Relaxed surfaces of La2GeSiBe2 (P63mc)

Miller indices refer to the conventional cell with roughly a = 4.0 Å, c = 17.4 Å. A slab's termination, or an adsorbate's site, needn't be the most stable one. Unless it was free, the lattice is the bulk crystal's, which may come from another functional.

A (10-14) slab (16 Be, 8 Ge, 16 La and 8 Si atoms), relaxed in PBEsol with the first 24 atoms held:
48
Lattice="3.982 0 0 0 22.2319 0 0 0 24.6766" pbc="T T F"
Be 1.991 3.553 10.524
Be 0 9.138 10.546
Ge 1.991 14.692 10.543
Si 0 20.239 10.535
La 1.991 0.419 10.977
La 0 6.004 10.998
La 1.991 11.535 10.977
La 0 17.12 10.998
Ge 0 2.862 11.444
Si 1.991 8.41 11.436
Be 0 13.955 11.426
Be 1.991 19.541 11.448
Be 0 1.413 13.229
Ge 0 12.552 13.247
Si 1.991 18.1 13.239
Be 1.991 6.998 13.251
La 1.991 3.864 13.703
La 0 9.396 13.682
La 1.991 14.98 13.703
La 0 20.512 13.682
Ge 1.991 0.723 14.149
Si 0 6.27 14.14
Be 1.991 11.816 14.13
Be 0 17.401 14.152
Si 1.991 0.287 8.025
Ge 0 17.017 7.975
La 0 2.547 8.201
Be 0 5.802 8.163
Be 1.991 11.376 8.178
La 1.991 19.335 8.215
La 1.991 8.213 8.333
La 0 13.804 8.295
Ge 1.991 4.991 8.672
Si 0 10.597 8.751
Be 1.991 16.251 8.786
Be 0 21.769 8.809
Be 0 4.711 15.875
Be 1.991 21.411 15.889
Ge 1.991 10.379 15.988
Si 0 15.956 15.953
La 1.991 7.121 16.37
La 0 12.785 16.36
La 0 1.652 16.479
Be 0 9.549 16.514
Be 1.991 15.185 16.503
La 1.991 18.367 16.46
Si 1.991 3.958 16.661
Ge 0 20.652 16.699

A (0001) slab (4 Be, 2 Ge, 4 La and 2 Si atoms), relaxed in PBEsol with the first 6 atoms held:
12
Lattice="3.982 0 0 -1.991 3.4486 0 0 0 30.8877" pbc="T T F"
La 0 0 12.145
Be 1.991 1.15 14.321
Ge 0 2.299 14.35
La 0 0 16.537
Be 1.991 1.15 18.715
Si 0 2.299 18.696
La 0 0 7.932
Be 0 2.299 9.908
Si 1.991 1.15 9.999
La 0 0 20.959
Ge 1.991 1.15 22.835
Be 0 2.299 22.993

A (11-28) slab (28 Be, 14 Ge, 28 La and 14 Si atoms), relaxed in PBEsol with the first 36 atoms held:
84
Lattice="6.8971 0 0 0 23.6153 0 0 0 24.4848" pbc="T T F"
Be 1.15 0.824 10.784
Si 5.748 0.81 10.771
La 0 3.752 10.762
Ge 1.15 6.723 10.78
Be 5.748 6.702 10.76
La 0 9.681 10.785
Si 1.15 12.618 10.771
Be 5.748 12.632 10.784
La 0 15.56 10.762
Be 1.15 18.509 10.76
Ge 5.748 18.531 10.78
La 0 21.489 10.785
La 3.449 2.409 12.232
Be 2.299 5.359 12.23
Ge 4.598 5.381 12.25
Si 4.598 11.275 12.241
La 3.449 14.217 12.232
Ge 2.299 17.188 12.25
Be 4.598 17.167 12.23
Si 2.299 23.082 12.241
La 3.449 8.338 12.255
Be 2.299 11.289 12.254
La 3.449 20.146 12.255
Be 4.598 23.096 12.254
La 0 1.066 13.702
Ge 1.15 4.038 13.72
Be 5.748 4.016 13.7
La 0 6.995 13.725
Si 1.15 9.932 13.711
Be 5.748 9.946 13.723
La 0 12.874 13.702
Be 1.15 15.824 13.7
Ge 5.748 15.845 13.72
La 0 18.803 13.725
Si 5.748 21.739 13.711
Be 1.15 21.753 13.723
La 6.838 0.64 7.891
Si 5.751 3.594 7.921
La 6.869 6.49 7.89
Ge 1.161 9.523 7.861
La 0.059 12.447 7.891
Si 1.147 15.402 7.921
La 0.028 18.298 7.89
Ge 5.736 21.33 7.861
Be 5.905 9.385 8.146
Be 0.993 21.193 8.146
Be 0.987 3.451 8.165
Be 5.91 15.258 8.165
Si 2.313 2.102 9.305
La 3.455 5.061 9.278
Ge 4.559 8.017 9.27
Be 2.274 8.104 9.317
La 3.43 11.01 9.296
Si 4.584 13.91 9.305
La 3.442 16.869 9.278
Ge 2.338 19.824 9.27
Be 4.623 19.911 9.317
La 3.467 22.817 9.296
Be 4.602 2.203 9.35
Be 2.296 14.01 9.35
Be 2.288 8.556 15.146
Be 4.609 20.363 15.146
Be 2.287 2.63 15.155
Ge 4.574 2.757 15.235
La 3.428 5.676 15.221
Si 4.572 8.628 15.173
La 3.453 11.556 15.179
Be 4.611 14.438 15.155
Ge 2.323 14.565 15.235
La 3.47 17.483 15.221
Si 2.325 20.436 15.173
La 3.445 23.363 15.179
Be 5.922 1.38 16.334
Be 5.895 7.277 16.325
Be 0.975 13.188 16.334
Be 1.002 19.085 16.325
Ge 1.175 1.232 16.637
La 0.073 4.236 16.615
Si 1.135 7.159 16.558
La 6.871 10.126 16.58
Ge 5.722 13.039 16.637
La 6.824 16.044 16.615
Si 5.762 18.966 16.558
La 0.026 21.933 16.58

A (10-12) slab (16 Be, 8 Ge, 16 La and 8 Si atoms), relaxed in PBEsol with the first 18 atoms held:
48
Lattice="3.982 0 0 0 18.7496 0 0 0 28.467" pbc="T T F"
Be 1.991 18.662 12.349
Ge 0 9.314 12.36
La 1.991 6.84 12.618
La 0 16.215 12.618
Si 0 4.403 12.89
Be 1.991 13.795 12.897
Be 1.991 3.998 13.966
Si 0 13.355 13.959
La 0 1.55 14.234
La 1.991 10.925 14.234
Be 0 8.441 14.487
Ge 1.991 17.843 14.498
Ge 1.991 8.045 15.567
Be 0 17.393 15.556
La 0 5.572 15.824
La 1.991 14.946 15.824
Si 1.991 3.134 16.096
Be 0 12.527 16.103
La 0 4 7.923
Ge 1.991 1.793 8.21
Be 0 10.723 8.363
Ge 1.991 10.473 9.084
Be 0 1.305 9.213
La 1.991 17.565 9.385
La 0 7.985 9.514
Si 1.991 5.6 9.691
Be 0 15.262 9.988
Be 0 5.186 10.757
Si 1.991 14.688 10.764
La 0 12.258 10.976
La 1.991 2.785 11.101
Ge 0 0.282 11.274
Be 1.991 9.688 11.267
Be 0 2.746 17.161
Si 1.991 12.16 17.165
La 0 9.682 17.355
La 1.991 0.221 17.487
Be 1.991 7.255 17.716
Ge 0 16.526 17.734
Be 1.991 15.904 18.483
Ge 0 6.84 18.823
La 1.991 4.423 18.926
La 0 13.597 19.055
Be 1.991 11.147 19.206
Si 0 1.984 19.311
Be 1.991 1.737 20.048
Si 0 10.669 20.177
La 1.991 8.508 20.546
